Relaxed structures from a DFT study of interstitial H in amorphous Ga-Zn oxide (Ga:Zn = 1:1)

They can include metastable forms and reference structures, such as a clean host or a free molecule. Learned potentials proposed many of the starting structures, and made any amorphous part.

A periodic cell (Ga36HO90Zn36, charge +1), relaxed in HSE06:
163
Lattice="12.6926 0 0 0 12.6926 0 0 0 12.6926" pbc="T T T"
O 4.343 9.397 0.11
O 7.67 0.04 0.242
O 5.636 3.034 0.218
Zn 10.653 2.968 0.227
O 10.995 7.918 0.168
O 1.972 3.41 0.42
O 11.633 4.817 0.445
Ga 7.384 6.755 0.371
O 4.283 12.622 0.43
O 8.709 2.989 0.653
Ga 1.148 1.825 0.794
Ga 2.588 9.204 0.787
Zn 7.269 10.849 0.802
O 8.911 5.903 0.934
O 9.235 10.444 1.135
O 12.112 2.262 1.318
Ga 8.195 1.357 1.368
O 2.236 10.949 1.427
O 11.953 11.711 1.428
O 4.051 5.391 1.565
O 6.15 7.253 1.622
Ga 5.188 8.79 1.588
O 0.653 8.852 1.616
Ga 3.311 12.399 1.954
Ga 5.79 3.013 2.096
Zn 2.819 4.053 2.086
Ga 10.182 11.692 2.057
O 9.717 0.748 2.173
O 2.033 1.039 2.226
Ga 0.589 10.655 2.162
Zn 12.138 4.262 2.304
O 3.466 8.343 2.257
O 6.136 10.195 2.258
Zn 8.695 4.543 2.387
O 6.695 4.553 2.429
O 6.777 1.553 2.509
Ga 5.416 5.888 2.662
Zn 11.095 1.847 3
Ga 12.539 7.892 2.951
O 4.262 3.024 3.14
O 10.406 3.662 3.144
O 1.25 3.911 3.212
O 12.347 6.033 3.233
O 10.85 8.303 3.431
O 4.171 12.164 3.603
Zn 6.008 0.34 3.839
Zn 1.564 2.033 3.858
Ga 2.804 7.941 3.907
O 0.6 10.827 3.947
O 10.299 11.471 3.927
Ga 6.772 10.157 4.011
O 8.808 5.587 4.089
Zn 10.453 6.557 4.071
O 7.964 8.826 4.102
O 7.56 11.845 4.069
O 5.568 6.739 4.24
Ga 1.147 5.461 4.331
O 2.877 6.148 4.344
O 12.449 1.353 4.362
O 0.987 7.927 4.371
Zn 9.755 9.46 4.389
Zn 7.467 6.984 4.577
Zn 12.08 12.074 4.59
Ga 4.366 2.848 4.967
Zn 9.961 4.173 5.016
O 3.055 9.363 5.014
Ga 3.83 11.014 5.057
Ga 8.955 11.945 5.245
O 5.736 1.666 5.277
Zn 1.118 9.636 5.403
O 5.595 10.52 5.418
O 2.699 2.192 5.504
Zn 4.38 6.27 5.671
O 0.673 4.641 5.865
O 4.562 4.341 6.047
O 10.608 5.973 6.003
O 10.645 2.76 6.107
O 9.488 10.384 6.11
Ga 12.101 1.68 6.203
O 2.711 11.636 6.43
O 7.752 7.092 6.489
O 11.896 12.508 6.467
O 8.494 0.435 6.567
Zn 2.351 0.822 6.906
Ga 6.548 1.622 6.898
Zn 1.884 3.592 6.857
O 12.648 9.61 6.96
Zn 12.102 5.421 7.063
Ga 9.351 6.642 7.149
O 4.641 7.331 7.263
Zn 5.972 10.676 7.299
O 0.733 2.039 7.433
Zn 9.521 1.957 7.426
O 7.824 2.891 7.37
Ga 12.317 11.282 7.74
O 6.022 0.054 7.827
Zn 6.475 7.171 7.841
Ga 9.37 9.813 7.823
Ga 4.652 4.174 7.871
O 5.307 2.479 8.126
O 0.594 6.609 8.061
O 9.925 8.112 8.177
Ga 0.533 8.377 8.229
Zn 7.864 12.229 8.216
O 2.932 4.069 8.417
O 8.954 5.38 8.447
O 4.505 10.169 8.366
O 7.671 10.289 8.366
Ga 2.873 11.126 8.352
Ga 3.921 8.412 8.548
O 3.202 0.313 8.624
Ga 7.54 4.169 8.65
O 5.99 5.166 8.672
O 2.208 9.133 8.67
O 10.833 1.437 8.776
O 11.531 4.502 8.764
O 10.68 11.094 8.759
O 0.994 11.462 8.939
Ga 4.824 1.014 9.133
Zn 12.334 2.691 9.138
O 7.175 7.661 9.635
Zn 0.289 5.552 9.653
Ga 10.319 0.043 9.825
O 8.493 0.105 9.896
Ga 9.991 4.558 9.877
Zn 9.15 7.504 9.936
O 12.64 8.757 9.932
O 4.212 7.55 10.12
Ga 2.74 3.608 10.24
O 0.906 3.64 10.338
O 8.263 3.683 10.26
Zn 5.735 6.416 10.344
Zn 11.218 9.976 10.369
Zn 7.282 9.389 10.486
Ga 1.425 10.025 10.505
Zn 2.295 0.343 10.596
O 3.48 1.968 10.618
O 2.932 11.164 10.61
O 5.764 0.737 10.668
H 10.259 2.381 10.668
O 9.484 9.376 10.812
O 10.094 6.103 10.885
O 10.77 3.134 10.978
O 3.563 5.025 11.063
Zn 2.702 6.864 11.059
Ga 7.241 12.523 11.185
O 0.832 6.268 11.362
O 10.772 0.112 11.548
O 6.542 10.819 11.511
O 12.648 10.611 11.573
O 1.908 8.66 11.847
Zn 4.5 11.058 11.836
O 6.487 5.571 11.944
Zn 0.04 8.004 11.948
Zn 7.448 3.769 12.024
O 1.017 0.655 12.065
Zn 4.698 1.525 12.15
Zn 0.685 4.51 12.194
Ga 12.283 12.221 12.309
O 7.815 8.412 12.488
Zn 4.686 4.775 12.561
Ga 10.461 6.145 12.687
Ga 9.528 9.054 12.658

A periodic cell (Ga36HO90Zn36, charge +1), relaxed in r2SCAN:
163
Lattice="12.6926 0 0 0 12.6926 0 0 0 12.6926" pbc="T T T"
O 4.302 9.323 0.069
O 5.431 3.072 0.206
O 10.992 7.81 0.153
O 7.642 12.543 0.294
O 8.358 2.847 0.435
O 11.719 4.74 0.377
Ga 7.355 6.754 0.355
O 4.298 12.551 0.399
O 2.112 3.465 0.458
Zn 7.301 10.592 0.728
Ga 1.375 1.831 0.829
Ga 2.54 9.181 0.754
O 8.882 5.821 0.851
O 9.317 10.406 1.11
Ga 8.119 1.214 1.366
O 12.338 2.26 1.41
O 2.232 10.938 1.401
O 11.989 11.751 1.483
O 4.006 5.447 1.604
O 6.15 7.242 1.645
Ga 5.146 8.758 1.58
O 0.63 8.855 1.596
Ga 10.187 11.692 2.046
Ga 3.38 12.315 1.958
O 9.701 0.76 2.143
Ga 5.746 3.011 2.061
Zn 2.82 4.127 2.227
O 3.422 8.335 2.247
O 6.084 10.185 2.232
Ga 0.605 10.647 2.186
O 2.188 1.029 2.263
Zn 12.124 4.24 2.276
O 6.7 4.533 2.372
Zn 8.68 4.587 2.383
O 6.714 1.535 2.481
Ga 5.424 5.87 2.665
Ga 12.531 7.869 2.918
Zn 11.093 1.84 2.951
O 10.349 3.64 3.063
O 4.277 3.058 3.18
O 12.3 6.007 3.203
O 1.224 3.904 3.261
O 10.838 8.285 3.385
O 4.203 12.09 3.617
Zn 5.996 0.299 3.83
Zn 1.579 2.013 3.847
Ga 2.814 7.896 3.909
O 10.305 11.461 3.913
O 7.923 8.79 3.969
Ga 6.752 10.152 3.986
O 0.643 10.793 3.972
O 7.572 11.842 4.015
O 8.79 5.595 4.074
Zn 10.438 6.561 4.074
O 12.46 1.321 4.293
Ga 1.097 5.494 4.35
O 2.872 6.094 4.336
O 5.55 6.708 4.252
Zn 9.706 9.434 4.292
O 0.978 7.864 4.359
Zn 7.444 6.995 4.551
Zn 12.091 12.03 4.571
Ga 4.395 2.79 4.993
Zn 9.958 4.155 4.962
O 3.07 9.306 5.037
Ga 3.859 10.959 5.094
Ga 8.947 11.917 5.232
O 5.728 1.563 5.319
Zn 1.14 9.593 5.431
O 2.702 2.159 5.495
O 5.641 10.523 5.46
Zn 4.361 6.222 5.674
O 0.638 4.671 5.892
O 10.661 2.747 6.04
O 10.589 5.902 5.979
O 9.325 10.274 6.003
Ga 12.107 1.653 6.126
O 4.533 4.298 6.053
O 2.695 11.611 6.412
O 11.844 12.507 6.425
O 7.722 7.06 6.46
O 8.534 0.396 6.594
Zn 1.879 3.578 6.784
Zn 2.368 0.798 6.895
Ga 6.647 1.519 6.899
O 12.617 9.599 6.919
Zn 12.057 5.409 7.108
Ga 9.307 6.547 7.123
O 4.623 7.34 7.209
O 7.855 2.885 7.263
O 0.73 2.017 7.379
Zn 9.566 1.974 7.398
Zn 6.062 10.752 7.359
Ga 9.403 9.711 7.726
Ga 12.223 11.278 7.728
Zn 6.441 7.157 7.813
Ga 4.6 4.115 7.878
O 6.218 0.024 7.968
O 5.375 2.46 8.128
O 9.91 7.999 8.133
O 0.481 6.609 8.151
Ga 0.468 8.395 8.234
O 4.519 10.187 8.328
Ga 2.85 11.1 8.329
O 2.869 3.995 8.394
O 8.883 5.292 8.418
O 7.745 10.304 8.402
Zn 8.223 12.22 8.373
Ga 7.418 4.127 8.544
Ga 3.898 8.437 8.47
O 10.584 10.933 8.549
O 3.263 0.297 8.592
O 5.905 5.188 8.626
O 2.179 9.139 8.574
O 10.829 1.496 8.793
O 11.442 4.447 8.801
O 0.958 11.492 8.896
Zn 12.382 2.697 8.998
Ga 4.904 0.969 9.116
O 7.17 7.646 9.607
Zn 0.096 5.54 9.731
Ga 9.836 4.445 9.886
Zn 9.153 7.461 9.905
O 12.559 8.869 9.924
O 8.565 0.24 10.114
O 4.167 7.59 10.065
Ga 2.651 3.595 10.219
O 7.997 3.647 10.201
Zn 5.689 6.469 10.316
Zn 7.326 9.456 10.294
Zn 11.065 10.163 10.26
Ga 10.068 1.245 10.43
O 0.804 3.588 10.395
Zn 2.297 0.352 10.545
Ga 1.283 10.147 10.486
O 3.419 1.98 10.619
O 2.882 11.165 10.582
O 5.747 0.799 10.726
O 10.069 6.026 10.838
O 9.454 9.301 10.805
Zn 2.625 6.952 10.939
O 3.428 5.062 11.017
O 10.281 3.026 11.078
Ga 7.17 12.498 11.233
O 0.809 6.309 11.341
O 6.49 10.77 11.406
O 12.461 10.81 11.477
O 1.794 8.755 11.799
Zn 4.468 10.983 11.785
Zn 7.051 3.754 11.857
O 6.341 5.632 11.945
Zn 12.647 8.034 11.859
O 10.866 0.675 11.973
O 1.101 0.686 12.098
Zn 4.574 1.501 12.163
Zn 0.866 4.609 12.253
Ga 12.294 12.342 12.393
Zn 11.38 2.677 12.546
H 9.088 2.845 12.469
Zn 4.475 4.834 12.562
Ga 10.47 6.02 12.637
O 7.791 8.47 12.618
Ga 9.562 8.986 12.648

A periodic cell (Ga36HO90Zn36, charge +1), relaxed in HSE06:
163
Lattice="12.6926 0 0 0 12.6926 0 0 0 12.6926" pbc="T T T"
O 10.989 7.804 0.146
O 4.295 9.332 0.077
O 5.437 3.072 0.212
O 7.638 12.538 0.293
O 8.365 2.825 0.407
O 11.715 4.74 0.375
Ga 7.357 6.757 0.367
O 4.282 12.56 0.4
O 2.094 3.457 0.467
Zn 7.307 10.583 0.728
Ga 1.36 1.828 0.837
Ga 2.535 9.192 0.757
O 8.881 5.823 0.854
O 9.326 10.405 1.108
Ga 8.12 1.211 1.355
O 12.328 2.262 1.412
O 2.231 10.937 1.421
O 11.984 11.744 1.471
O 4.01 5.435 1.611
O 6.136 7.24 1.64
Ga 5.135 8.755 1.58
O 0.623 8.863 1.605
Ga 10.188 11.696 2.038
Ga 3.374 12.322 1.959
O 9.698 0.758 2.134
Ga 5.756 3.015 2.062
Zn 2.828 4.103 2.219
O 3.413 8.329 2.237
O 6.086 10.167 2.232
Ga 0.599 10.65 2.187
O 2.186 1.035 2.264
Zn 12.126 4.247 2.275
O 6.704 4.534 2.373
Zn 8.684 4.609 2.4
O 6.724 1.54 2.472
Ga 5.426 5.866 2.664
Zn 11.084 1.847 2.95
Ga 12.527 7.873 2.921
O 10.354 3.649 3.07
O 4.292 3.055 3.183
O 12.32 6.012 3.208
O 1.231 3.905 3.264
O 10.842 8.278 3.404
O 4.206 12.092 3.61
Zn 5.999 0.313 3.828
Zn 1.569 2.01 3.854
Ga 2.799 7.909 3.897
O 10.286 11.471 3.904
O 7.91 8.795 3.985
Ga 6.738 10.152 3.987
O 0.618 10.802 3.967
O 7.556 11.836 4.03
O 8.805 5.6 4.087
Zn 10.462 6.556 4.097
O 12.451 1.32 4.299
Ga 1.109 5.486 4.346
O 2.864 6.118 4.34
O 5.559 6.681 4.253
Zn 9.692 9.441 4.27
O 0.975 7.881 4.35
Zn 7.445 6.993 4.56
Zn 12.067 12.034 4.572
Ga 4.393 2.792 4.994
Zn 9.958 4.149 4.97
O 3.065 9.322 5.009
Ga 3.857 10.965 5.087
Ga 8.934 11.909 5.234
O 5.734 1.578 5.317
Zn 1.133 9.599 5.414
O 2.707 2.153 5.496
O 5.63 10.519 5.457
Zn 4.358 6.223 5.671
O 0.663 4.69 5.9
O 10.665 2.733 6.035
O 10.593 5.895 5.994
O 9.34 10.277 5.997
Ga 12.11 1.645 6.13
O 4.512 4.294 6.06
O 2.713 11.612 6.416
O 11.868 12.504 6.432
O 7.73 7.046 6.465
O 8.534 0.391 6.591
Zn 1.891 3.576 6.784
Zn 2.373 0.793 6.901
Ga 6.638 1.527 6.9
O 12.634 9.593 6.923
Zn 12.074 5.42 7.109
Ga 9.31 6.543 7.129
O 4.626 7.344 7.21
O 7.848 2.881 7.272
O 0.73 2.023 7.374
Zn 9.562 1.968 7.382
Zn 6.049 10.757 7.356
Ga 9.407 9.714 7.715
Ga 12.233 11.265 7.724
Zn 6.444 7.148 7.806
Ga 4.604 4.109 7.88
O 6.217 0.029 7.958
O 5.367 2.452 8.126
O 9.898 8.002 8.129
O 0.485 6.619 8.158
Ga 0.486 8.4 8.238
O 4.519 10.182 8.337
Ga 2.853 11.095 8.331
O 2.88 3.993 8.403
O 8.891 5.285 8.416
O 7.751 10.309 8.386
Zn 8.21 12.224 8.373
Ga 7.426 4.13 8.544
Ga 3.902 8.434 8.473
O 10.597 10.919 8.539
O 3.268 0.289 8.597
O 5.909 5.178 8.621
O 2.191 9.136 8.57
O 10.817 1.508 8.796
O 11.442 4.454 8.81
O 0.965 11.477 8.89
Zn 12.375 2.703 8.99
Ga 4.905 0.961 9.111
O 7.169 7.652 9.601
Zn 0.11 5.537 9.727
Ga 9.836 4.447 9.89
Zn 9.153 7.463 9.905
O 12.572 8.874 9.923
O 8.558 0.243 10.115
O 4.166 7.575 10.059
Ga 2.653 3.593 10.222
O 7.994 3.658 10.198
Zn 11.066 10.154 10.25
Zn 5.704 6.48 10.317
Zn 7.339 9.468 10.274
Ga 10.061 1.248 10.426
O 0.809 3.59 10.39
Ga 1.28 10.154 10.491
Zn 2.304 0.349 10.562
O 3.416 1.98 10.622
O 2.876 11.164 10.586
O 5.739 0.776 10.719
O 10.049 6.022 10.847
O 9.458 9.297 10.813
Zn 2.629 6.95 10.949
O 3.409 5.054 11.041
O 10.262 3.023 11.079
Ga 7.169 12.493 11.235
O 0.808 6.312 11.339
O 6.497 10.767 11.402
O 12.457 10.82 11.464
O 1.791 8.764 11.808
Zn 4.469 10.987 11.791
Zn 7.062 3.772 11.865
Zn 12.651 8.031 11.852
O 10.872 0.68 11.958
O 6.344 5.643 11.95
O 1.094 0.685 12.108
Zn 4.584 1.506 12.156
Zn 0.866 4.609 12.246
H 9.075 2.824 12.424
Ga 12.289 12.343 12.386
Zn 11.359 2.677 12.553
Zn 4.485 4.835 12.567
Ga 10.466 6.018 12.638
O 7.804 8.464 12.635
Ga 9.567 8.982 12.652

A periodic cell (Ga36HO90Zn36, charge -1), relaxed in r2SCAN:
163
Lattice="12.6926 0 0 0 12.6926 0 0 0 12.6926" pbc="T T T"
Zn 10.686 2.77 0.149
O 4.455 9.469 0.129
O 5.635 3.092 0.22
Ga 7.308 6.781 0.199
O 10.974 7.852 0.22
O 7.631 0.058 0.338
O 11.61 4.749 0.386
O 1.968 3.512 0.459
O 4.374 0.051 0.55
O 8.802 5.775 0.643
O 8.719 2.979 0.69
Ga 2.701 9.249 0.803
Zn 7.327 10.826 0.816
Ga 1.193 1.913 0.868
O 9.295 10.453 1.055
Ga 8.232 1.36 1.441
O 12.148 2.295 1.386
O 4.042 5.393 1.523
O 2.32 10.97 1.503
O 12.005 11.695 1.459
O 6.204 7.271 1.565
Ga 5.282 8.833 1.625
O 0.666 8.887 1.604
Ga 3.352 12.468 2.017
Ga 5.779 3.02 2.103
Ga 10.216 11.655 2.073
Zn 2.795 4.137 2.166
Zn 8.71 4.514 2.249
O 3.548 8.294 2.201
Ga 0.663 10.673 2.232
O 9.733 0.713 2.259
O 2.047 1.075 2.293
Zn 12.153 4.267 2.257
O 6.215 10.242 2.322
O 6.699 4.565 2.384
O 6.82 1.614 2.583
Ga 5.433 5.911 2.572
Zn 11.108 1.845 3.018
Ga 12.588 7.921 2.956
O 10.408 3.657 3.094
O 4.261 3.014 3.155
O 12.332 6.051 3.159
O 1.232 3.948 3.282
O 10.903 8.321 3.455
O 4.271 12.24 3.617
Zn 6.139 0.323 3.871
Zn 1.548 2.077 3.9
O 8.807 5.635 3.893
Ga 2.949 7.891 3.886
O 10.352 11.339 3.897
Zn 10.468 6.558 4.005
O 0.683 10.739 4.032
O 5.559 6.814 4.126
O 7.988 8.789 4.056
Ga 6.903 10.218 4.089
O 7.722 11.898 4.125
O 2.973 6.07 4.247
O 12.47 1.292 4.349
Ga 1.15 5.601 4.333
O 1.099 7.804 4.34
Zn 9.773 9.436 4.411
Zn 7.465 6.968 4.493
Zn 12.116 11.97 4.569
O 3.165 9.425 4.814
Zn 9.895 4.201 4.909
Ga 4.402 2.744 4.975
Ga 3.937 11.047 5.008
O 5.742 1.548 5.348
Ga 9.152 12.016 5.364
O 2.7 2.184 5.519
O 5.693 10.593 5.474
Zn 4.484 6.141 5.565
Zn 1.295 9.467 5.589
O 0.716 4.824 5.908
O 10.561 5.863 5.913
O 10.475 2.767 6.014
O 4.645 4.257 6.008
Ga 11.895 1.654 6.111
O 9.256 10.305 6.077
O 11.144 12.569 6.183
O 2.796 11.709 6.348
O 7.675 6.779 6.406
O 8.385 0.419 6.695
Zn 1.807 3.573 6.767
O 12.484 9.855 6.84
Zn 2.252 0.831 6.916
Ga 6.565 1.462 6.98
Zn 12.086 5.469 7.091
Ga 9.312 6.493 7.088
O 4.82 7.242 7.066
O 2.082 8.306 7.209
O 0.605 2.013 7.263
Zn 9.451 1.994 7.448
Zn 6.01 10.685 7.398
O 7.728 2.854 7.472
Ga 11.914 11.472 7.565
Ga 4.611 4.074 7.83
Zn 6.538 7.17 7.842
Ga 9.298 9.733 7.795
O 6.055 12.643 8.029
O 5.19 2.351 8.084
O 12.444 7.027 8.081
O 9.675 7.994 8.113
Ga 3.676 8.235 8.063
Ga 0.53 8.682 8.186
O 4.407 9.983 8.21
Ga 2.981 11.123 8.158
H 0.303 12.376 8.203
O 2.859 4.013 8.336
Zn 8.084 12.215 8.441
O 8.919 5.303 8.473
O 7.642 10.296 8.498
O 10.482 10.929 8.614
O 3.075 0.239 8.682
O 10.828 1.491 8.713
Ga 7.45 4.165 8.716
O 5.869 5.097 8.708
O 11.547 4.537 8.791
O 1.582 10.253 8.92
Zn 12.349 2.761 9.063
Ga 4.758 0.947 9.187
O 7.066 7.621 9.668
Zn 12.204 6.302 9.784
O 3.864 7.509 9.767
Ga 9.971 4.426 9.872
Zn 9.066 7.425 9.895
O 8.522 0.412 10.073
O 12.635 8.702 10.084
Ga 2.668 3.594 10.161
Zn 5.435 6.443 10.226
Zn 11.206 10.036 10.196
O 8.162 3.718 10.339
Ga 10.141 1.272 10.404
O 0.906 3.279 10.434
Zn 7.32 9.409 10.446
O 3.552 2.011 10.589
Zn 2.359 0.454 10.809
O 5.657 0.599 10.753
O 10.268 6.104 10.753
Zn 2.48 6.806 10.822
O 9.525 9.278 10.761
Ga 1.473 10.161 10.751
O 10.627 3.016 10.923
O 3.488 5.037 10.969
O 2.915 11.333 11.007
O 0.704 6.258 11.33
O 12.54 10.931 11.35
Ga 7.249 12.58 11.264
O 6.635 10.836 11.539
O 6.313 5.638 11.831
O 1.907 8.712 11.918
Zn 4.609 11.195 11.948
O 10.683 0.564 11.999
Zn 0.6 4.416 12.025
Zn 7.43 3.855 12.108
Zn 0.045 8.044 12.064
O 1.026 0.72 12.181
Zn 4.713 1.59 12.176
Ga 12.213 12.382 12.38
Zn 4.574 4.775 12.498
O 7.805 8.461 12.463
Ga 10.464 6.081 12.618
Ga 9.555 9.03 12.602

A periodic cell (Ga36HO90Zn36, charge -1), relaxed in HSE06:
163
Lattice="12.6926 0 0 0 12.6926 0 0 0 12.6926" pbc="T T T"
Zn 10.684 2.774 0.145
O 4.446 9.469 0.135
O 5.632 3.09 0.226
Ga 7.311 6.782 0.209
O 10.971 7.85 0.207
O 7.628 0.059 0.338
O 11.61 4.756 0.384
O 4.359 0.049 0.546
O 1.956 3.509 0.47
O 8.806 5.782 0.645
O 8.715 2.974 0.691
Ga 2.695 9.256 0.803
Zn 7.331 10.823 0.814
Ga 1.187 1.912 0.877
O 9.3 10.452 1.051
Ga 8.23 1.36 1.44
O 12.147 2.299 1.386
O 4.048 5.388 1.527
O 2.315 10.97 1.512
O 12.002 11.69 1.454
O 6.194 7.274 1.559
Ga 5.271 8.832 1.624
O 0.66 8.888 1.618
Ga 3.349 12.467 2.017
Ga 5.785 3.026 2.104
Ga 10.216 11.659 2.062
Zn 2.802 4.127 2.165
O 3.538 8.299 2.198
Ga 0.658 10.67 2.232
O 9.73 0.711 2.25
O 2.057 1.083 2.292
Zn 12.156 4.273 2.255
Zn 8.714 4.522 2.251
O 6.215 10.229 2.318
O 6.702 4.568 2.374
O 6.821 1.618 2.579
Ga 5.437 5.909 2.567
Zn 11.102 1.851 3.012
Ga 12.583 7.924 2.965
O 10.414 3.664 3.095
O 4.277 3.023 3.164
O 12.349 6.054 3.166
O 1.239 3.95 3.287
O 10.903 8.308 3.469
O 4.27 12.234 3.612
Zn 6.138 0.336 3.876
Zn 1.544 2.076 3.903
O 8.817 5.631 3.9
Ga 2.929 7.904 3.876
O 10.334 11.345 3.886
Zn 10.485 6.544 4.02
O 0.665 10.741 4.025
O 5.571 6.787 4.125
O 7.972 8.794 4.064
Ga 6.887 10.217 4.087
O 7.706 11.892 4.14
O 2.968 6.093 4.248
O 12.466 1.289 4.346
Ga 1.159 5.598 4.333
O 1.093 7.813 4.341
Zn 9.757 9.442 4.385
Zn 7.471 6.964 4.496
Zn 12.097 11.972 4.556
O 3.159 9.432 4.801
Zn 9.89 4.191 4.912
Ga 4.403 2.749 4.98
Ga 3.931 11.046 5.004
O 5.745 1.56 5.355
Ga 9.139 12.004 5.364
O 2.706 2.18 5.52
O 5.681 10.587 5.471
Zn 4.483 6.141 5.562
Zn 1.291 9.465 5.589
O 0.741 4.843 5.917
O 10.56 5.853 5.925
O 10.478 2.749 6.001
O 4.63 4.255 6.019
Ga 11.898 1.643 6.108
O 9.271 10.301 6.072
O 11.149 12.565 6.181
O 2.8 11.706 6.348
O 7.688 6.779 6.408
O 8.386 0.411 6.692
Zn 1.813 3.57 6.766
O 12.491 9.855 6.849
Zn 2.254 0.826 6.919
Ga 6.566 1.465 6.984
Zn 12.1 5.494 7.087
Ga 9.314 6.485 7.094
O 4.817 7.238 7.073
O 2.091 8.325 7.228
O 0.603 2.013 7.253
Zn 9.454 1.982 7.43
Zn 6 10.694 7.398
O 7.73 2.845 7.478
Ga 11.913 11.469 7.559
Ga 4.613 4.07 7.837
Zn 6.54 7.163 7.831
Ga 9.303 9.73 7.785
O 6.061 12.649 8.027
O 5.2 2.352 8.095
O 12.468 7.032 8.097
O 9.674 7.992 8.106
Ga 3.684 8.233 8.072
Ga 0.536 8.69 8.193
O 4.404 9.984 8.216
Ga 2.978 11.12 8.156
H 0.299 12.387 8.195
O 2.868 3.997 8.343
Zn 8.084 12.214 8.443
O 8.917 5.292 8.469
O 7.649 10.296 8.483
O 10.484 10.922 8.605
O 3.093 0.232 8.675
O 10.82 1.496 8.719
Ga 7.451 4.157 8.714
O 5.874 5.088 8.708
O 11.539 4.54 8.79
O 1.576 10.272 8.922
Zn 12.341 2.765 9.061
Ga 4.761 0.946 9.187
O 7.072 7.627 9.659
Zn 12.203 6.272 9.778
O 3.873 7.501 9.77
Ga 9.965 4.427 9.872
Zn 9.074 7.434 9.892
O 8.523 0.401 10.082
O 12.641 8.724 10.084
Ga 2.668 3.583 10.162
Zn 5.461 6.454 10.223
Zn 11.203 10.047 10.195
O 8.157 3.723 10.338
Ga 10.134 1.274 10.403
O 0.906 3.283 10.431
Zn 7.334 9.418 10.438
O 3.547 2.001 10.591
O 5.666 0.607 10.747
Ga 1.461 10.165 10.749
Zn 2.359 0.447 10.824
O 10.261 6.099 10.754
Zn 2.492 6.794 10.828
O 9.525 9.28 10.765
O 10.612 3.018 10.919
O 3.474 5.022 10.982
O 2.906 11.329 11.008
O 0.705 6.259 11.32
O 12.536 10.944 11.347
Ga 7.246 12.579 11.268
O 6.635 10.838 11.536
O 6.316 5.646 11.839
O 1.9 8.724 11.924
Zn 4.6 11.189 11.95
O 10.69 0.572 11.99
Zn 0.607 4.421 12.025
Zn 0.045 8.038 12.044
Zn 7.428 3.855 12.109
O 1.022 0.722 12.192
Zn 4.722 1.586 12.174
Ga 12.212 12.387 12.38
Zn 4.582 4.78 12.499
O 7.815 8.451 12.462
Ga 10.463 6.082 12.613
Ga 9.556 9.027 12.602
